Relaxed surfaces of SrMg2Mo3O12 (R-3c)

Miller indices refer to the conventional cell with roughly a = 9.5 Å, c = 23.1 Å. A slab's termination, or an adsorbate's site, needn't be the most stable one. Unless it was free, the lattice is the bulk crystal's, which may come from another functional.

A (10-14) slab (12 Mg, 18 Mo, 72 O and 6 Sr atoms), relaxed in r2SCAN:
108
Lattice="9.471 0 0 0 13.4182 0 0 0 29.5481" pbc="T T F"
O 4.375 0.094 7.815
O 5.409 3.832 7.83
O 5.096 6.803 7.815
O 4.062 10.541 7.83
Mg 4.609 2.041 8.251
Mg 4.862 8.75 8.251
O 7.614 5.656 8.509
O 1.857 12.365 8.509
Mo 5.878 5.391 8.576
Mo 3.593 12.1 8.576
O 2.784 2.577 8.7
O 6.687 9.286 8.7
O 1.245 4.894 9.546
O 8.226 11.603 9.546
O 5.605 1.621 9.862
O 3.866 8.33 9.862
Sr 0.218 0.019 9.98
Sr 9.253 6.728 9.98
Mo 2.047 3.425 10.071
Mo 7.424 10.134 10.071
O 5.49 5.329 10.289
O 3.981 12.038 10.289
O 0.877 2.288 10.801
O 8.594 8.997 10.801
O 3.263 3.846 11.241
O 6.208 10.555 11.241
O 7.921 1.248 11.472
Mo 6.161 1.487 11.516
O 1.55 7.957 11.472
Mo 3.31 8.196 11.516
Mg 4.796 4.794 12.137
Mg 4.675 11.503 12.137
O 5.406 0.104 12.347
O 4.065 6.813 12.347
O 5.733 2.935 12.39
O 8.793 6.658 12.415
O 3.738 9.644 12.39
O 0.678 13.367 12.415
Mg 0.001 1.947 12.691
Mg 9.47 8.656 12.691
O 8.653 3.83 12.773
O 0.818 10.539 12.773
O 6.342 5.514 13.338
O 3.129 12.223 13.338
Mo 8.114 5.354 13.43
Mo 1.357 12.063 13.43
O 1.704 2.56 13.627
O 7.767 9.269 13.627
O 3.746 4.621 13.969
O 5.725 11.33 13.969
O 8.577 1.345 14.441
O 0.894 8.054 14.441
Sr 4.735 0.072 14.774
Mo 2.699 3.427 14.774
Sr 4.735 6.781 14.774
Mo 6.772 10.136 14.774
O 8.577 5.509 15.108
O 0.894 12.218 15.108
O 3.746 2.233 15.579
O 5.725 8.942 15.579
O 1.704 4.294 15.921
O 7.767 11.003 15.921
Mo 8.114 1.5 16.118
Mo 1.357 8.209 16.118
O 6.342 1.34 16.21
O 3.129 8.049 16.21
O 8.653 3.024 16.775
O 0.818 9.733 16.775
Mg 0.001 4.907 16.857
Mg 9.47 11.616 16.857
O 8.793 0.196 17.133
O 0.678 6.905 17.133
O 4.065 0.041 17.201
O 5.733 3.919 17.158
O 5.406 6.75 17.201
O 3.738 10.628 17.158
Mg 4.796 2.06 17.411
Mg 4.675 8.769 17.411
Mo 6.161 5.367 18.032
Mo 3.31 12.076 18.032
O 7.921 5.606 18.077
O 1.55 12.315 18.077
O 3.263 3.008 18.307
O 6.208 9.717 18.307
O 0.877 4.566 18.748
O 8.594 11.275 18.748
O 5.49 1.525 19.259
O 3.981 8.234 19.259
Mo 2.047 3.429 19.477
Mo 7.424 10.138 19.477
Sr 9.253 0.126 19.568
Sr 0.218 6.835 19.568
O 5.605 5.233 19.686
O 3.866 11.942 19.686
O 1.245 1.96 20.002
O 8.226 8.669 20.002
O 2.784 4.277 20.848
O 6.687 10.986 20.848
O 7.614 1.198 21.039
Mo 5.878 1.463 20.972
O 1.857 7.907 21.039
Mo 3.593 8.172 20.972
Mg 4.609 4.813 21.297
Mg 4.862 11.522 21.297
O 5.096 0.051 21.733
O 5.409 3.022 21.718
O 4.375 6.76 21.733
O 4.062 9.731 21.718

A (11-26) slab (16 Mg, 24 Mo, 96 O and 8 Sr atoms), relaxed in r2SCAN with the first 60 atoms held:
144
Lattice="13.4182 0 0 -6.6849 14.9803 0 0 0 28.6015" pbc="T T F"
O -5.455 13.947 11.932
O 2.903 1.35 12.099
Mo -1.463 5.755 12.157
Mo -3.379 10.048 12.157
Mg 4.779 2.133 12.336
Mg 11.488 2.133 12.336
O 6.785 2.808 12.298
O 2.141 13.151 12.33
Mo 1.391 0.621 12.579
O 9.613 2.9 12.618
O 10.888 0.206 12.672
Sr -0.024 11.965 12.798
Sr 6.685 11.965 12.798
O 9.167 8.744 12.924
O 10.442 6.049 12.979
Mo 5.246 8.329 13.018
O -0.149 6.142 13.298
Mg 1.858 6.817 13.261
Mg 8.567 6.817 13.261
O -2.189 10.779 13.267
Mo 8.1 3.194 13.44
Mo 3.33 13.882 13.44
O 3.733 7.599 13.498
O 5.332 0.721 13.709
O 6.561 7.333 13.697
O 5.407 9.983 13.665
O 4.179 3.469 13.764
O 7.939 4.905 13.918
O 4.52 12.631 13.886
O 1.28 0.517 14.319
O 12.041 2.434 14.283
O 2.117 5.301 14.715
O -1.302 13.026 14.684
O 2.458 14.462 14.837
O 7.989 2.23 14.892
O 1.23 7.948 14.936
O 0.076 10.598 14.904
O 2.903 10.332 15.104
Mo 3.306 4.049 15.162
Mo -1.463 14.737 15.162
O 8.826 7.153 15.335
Mg -1.93 11.114 15.341
Mg 4.779 11.114 15.341
O 6.785 11.789 15.303
Mo 1.391 9.602 15.584
O -3.806 11.882 15.622
O -2.53 9.188 15.677
Sr -0.048 5.966 15.803
Sr 6.661 5.966 15.803
O 2.434 2.745 15.929
O 3.709 0.051 15.984
Mo 11.931 2.33 16.023
O 6.536 0.143 16.303
Mg 1.834 0.818 16.265
Mg 8.543 0.818 16.265
O 4.496 4.78 16.271
Mo -3.403 7.884 16.444
Mo -5.318 12.176 16.444
O 10.418 1.6 16.502
O -1.326 3.984 16.67
O 11.163 1.124 7.763
O 5.131 12.563 7.843
O -1.012 14.581 8.262
O 5.339 9.904 8.744
O 8.635 1.927 8.864
O 6.72 7.434 8.946
O 9.705 7.368 8.951
Mo 10.101 0.991 9.116
O 8.014 4.939 9.104
Mo 5.349 11.601 9.224
O -0.089 8.726 9.301
Mg 4.818 8.077 9.381
O 1.872 4.068 9.507
O 3.999 6.131 9.46
Mo 8.163 6.632 9.544
Mg -1.975 8.106 9.514
O 2.812 8.727 9.511
O 2.897 14.318 9.519
Sr -0.263 2.885 9.696
Sr 6.716 2.986 9.768
Mo -1.361 14.324 9.904
O 6.909 12.089 10.087
O -2.99 13.546 10.08
Mo 1.318 9.123 10.323
O 11.11 1.787 10.399
Mo 3.207 4.855 10.385
O 4.017 11.867 10.385
Mg 2.179 12.694 10.385
Mg -4.731 12.809 10.46
O -0.077 13.292 10.618
O 5.391 0.957 10.684
O -1.355 6.682 10.685
O -2.555 9.559 10.693
O 1.254 10.877 10.736
O 4.45 3.629 10.8
O 8.15 6.676 11.302
O 5.343 8.396 11.284
O -1.281 4.048 11.667
O 0.093 1.606 11.847
O 2.521 5.535 11.842
O 1.243 8.244 11.843
O -4.542 11.334 11.779
O -0.19 1.345 16.754
O -2.24 6.597 16.823
O 5.393 9.687 16.759
O 4.116 12.396 16.76
O -5.501 13.884 16.934
O 1.294 9.535 17.317
O -1.513 11.256 17.299
O 2.187 14.302 17.802
O 7.93 1.994 17.917
O 5.383 7.054 17.865
O 9.192 8.372 17.909
O 7.992 11.249 17.916
O 6.714 4.639 17.984
Mg -2.05 5.122 18.141
O 2.212 1.164 18.203
Mg 4.458 5.237 18.216
O 2.619 6.064 18.217
Mo 3.43 13.076 18.217
Mo 5.318 8.808 18.278
O 9.626 4.386 18.522
O -0.273 5.842 18.515
Mo 7.998 3.607 18.697
Sr -0.08 14.945 18.834
Sr 0.166 0.066 18.905
O 3.739 3.614 19.083
O 3.825 9.204 19.091
Mg 8.611 9.826 19.088
Mo -1.526 11.299 19.057
O 2.638 11.8 19.141
O 4.765 13.864 19.095
Mg 1.819 9.854 19.221
O 6.726 9.205 19.3
Mo 1.287 6.33 19.377
Mo 3.221 1.96 19.485
O -1.377 12.992 19.497
O 4.686 1.024 19.738
O -0.083 10.497 19.656
O -3.068 10.563 19.65
O 1.297 8.027 19.858
O 7.648 3.351 20.34
O 2.159 1.827 20.838
O 1.506 5.368 20.758
